Relaxed surfaces of TiVAl2 (I4/mmm)

Miller indices refer to the conventional cell with roughly a = 3.9 Å, c = 8.0 Å. A slab's termination, or an adsorbate's site, needn't be the most stable one. Unless it was free, the lattice is the bulk crystal's, which may come from another functional.

A (112) slab (10 Al, 5 Ti and 5 V atoms, net moment 4.2 μB), relaxed in r2SCAN:
20
Lattice="4.8625 0 0 0 5.5323 0 0 0 23.7998" pbc="T T F"
Al 2.322 1.385 7.254
Al 2.322 4.147 7.254
Ti 4.728 0 7.383
V 4.789 2.766 7.524
V 3.291 0 9.644
Al 0.838 1.367 9.618
Ti 3.248 2.766 9.637
Al 0.838 4.165 9.618
Ti 1.715 0 11.9
Al 4.147 1.383 11.9
V 1.715 2.766 11.9
Al 4.147 4.149 11.9
V 0.139 0 14.156
Al 2.593 1.367 14.182
Ti 0.183 2.766 14.163
Al 2.593 4.165 14.182
V 3.505 2.766 16.276
Ti 3.565 0 16.417
Al 1.109 1.385 16.546
Al 1.109 4.147 16.546

A (100) slab (12 Al, 6 Ti and 6 V atoms, net moment 2.6 μB), relaxed in r2SCAN:
24
Lattice="3.9119 0 0 0 7.9981 0 0 0 24.4798" pbc="T T F"
Al 1.956 2.028 7.344
Al 1.956 5.97 7.344
Ti 0 0 7.36
V 0 3.999 7.454
V 1.956 0 9.288
Al 0 1.982 9.29
Ti 1.956 3.999 9.337
Al 0 6.016 9.29
Ti 0 0 11.268
Al 1.956 1.996 11.26
V 0 3.999 11.272
Al 1.956 6.002 11.26
V 1.956 0 13.208
Al 0 2.003 13.22
Ti 1.956 3.999 13.212
Al 0 5.995 13.22
Ti 0 0 15.142
Al 1.956 2.017 15.19
V 0 3.999 15.192
Al 1.956 5.981 15.19
V 1.956 0 17.026
Al 0 1.971 17.136
Ti 1.956 3.999 17.12
Al 0 6.027 17.136

A (111) slab (32 Al, 16 Ti and 16 V atoms, net moment 16.4 μB), relaxed in r2SCAN:
64
Lattice="5.5323 0 0 0 16.9259 0 0 0 25.1569" pbc="T T F"
Ti 0 16.759 7.47
V 2.766 16.756 7.609
Al 1.385 14.431 7.94
Al 4.147 14.431 7.94
Al 1.382 6.089 8.1
Al 4.15 6.089 8.1
Ti 2.766 3.797 8.685
Ti 0 12.126 8.725
V 0 3.812 8.838
V 2.766 12.212 8.836
Al 1.385 9.8 9.208
Al 4.147 9.8 9.208
Al 1.372 1.43 9.263
Al 4.16 1.43 9.263
Ti 0 7.518 9.988
V 2.766 7.532 10.027
V 0 16.02 9.965
Ti 2.766 15.961 9.99
Al 1.365 13.646 10.612
Al 4.168 13.646 10.612
Al 1.394 5.209 10.66
Al 4.138 5.209 10.66
Ti 0 2.853 11.304
V 2.766 2.875 11.264
V 0 11.343 11.303
Ti 2.766 11.317 11.289
Al 1.383 0.526 11.899
Al 4.15 0.526 11.899
Al 1.377 8.998 11.903
Al 4.155 8.998 11.903
Ti 0 15.097 12.547
V 2.766 15.112 12.55
V 0 6.66 12.607
Ti 2.766 6.675 12.61
Al 1.383 4.32 13.257
Al 4.149 4.32 13.257
Al 1.389 12.775 13.254
Al 4.143 12.775 13.254
V 0 1.971 13.893
Ti 2.766 1.993 13.853
V 2.766 10.429 13.854
Ti 0 10.455 13.868
Al 1.402 8.126 14.545
Al 4.131 8.126 14.545
Al 1.372 16.563 14.496
Al 4.16 16.563 14.496
V 0 14.24 15.129
Ti 0 5.811 15.166
V 2.766 5.753 15.192
Ti 2.766 14.254 15.169
Al 1.394 3.416 15.894
Al 4.138 3.416 15.894
Al 1.381 11.972 15.949
Al 4.151 11.972 15.949
V 2.766 1.034 16.319
V 0 9.561 16.321
Ti 2.766 9.647 16.431
Ti 0 1.049 16.472
Al 1.384 15.683 17.056
Al 4.148 15.683 17.056
Al 1.381 7.342 17.217
Al 4.152 7.342 17.217
V 0 5.017 17.548
Ti 2.766 5.013 17.687

A (213) slab (32 Al, 16 Ti and 16 V atoms, net moment 10.6 μB), relaxed in r2SCAN:
64
Lattice="8.7473 0 0 -1.7495 9.5664 0 0 0 26.4013" pbc="T T F"
Ti 8.693 0.156 7.487
Al 0.882 2.723 7.74
Al -0.018 7.549 7.792
V 1.693 5.309 8.233
V 2.571 0.54 8.265
Al 2.633 7.982 8.341
Al 3.509 3.185 8.354
Ti 5.307 1.052 8.805
Ti 4.348 5.822 8.828
Al 6.157 3.673 9.02
Al 5.237 8.403 9.135
V 7.89 1.459 9.625
V 7.008 6.264 9.605
Al -0.027 4.128 9.875
Al -0.894 8.898 9.952
Ti 1.75 1.972 10.323
Ti 0.901 6.757 10.307
Al 2.644 4.577 10.633
Al 1.787 9.363 10.64
V 4.385 2.392 11.001
V 3.529 7.189 11.016
Al 5.243 5.035 11.328
Al 6.128 0.262 11.358
Ti 6.999 2.92 11.702
Ti 6.12 7.68 11.755
Al 0.006 0.742 12.135
Al -0.866 5.532 12.104
V 0.875 3.382 12.478
V 0.004 8.155 12.512
Al 2.628 1.212 12.85
Al 1.755 6.004 12.843
Ti 3.493 3.836 13.2
Ti 2.63 8.626 13.202
Al 5.245 1.683 13.551
Al 4.368 6.458 13.559
V 6.119 4.307 13.889
V 5.248 9.08 13.923
Al 7.867 2.153 14.266
Al 6.989 6.929 14.297
Ti 0.003 4.782 14.646
Ti -0.876 9.541 14.699
Al 1.745 2.634 15.044
Al 0.88 7.427 15.074
V 3.487 0.503 15.4
V 2.594 5.273 15.386
Al 4.336 3.099 15.762
Al 3.479 7.885 15.768
Ti 6.123 0.923 16.078
Ti 5.222 5.704 16.094
Al 7.017 3.564 16.45
Al 6.15 8.334 16.527
V -0.017 1.437 16.777
V -0.884 6.198 16.796
Al 0.886 4.059 17.267
Al -0.034 8.789 17.382
Ti 2.565 1.843 17.597
Ti 1.776 6.64 17.573
Al 2.615 9.276 18.047
V 5.301 2.355 18.136
Al 3.49 4.48 18.06
V 4.43 7.152 18.169
Al 6.141 4.913 18.609
Al 6.991 0.173 18.661
Ti 7.927 2.739 18.915
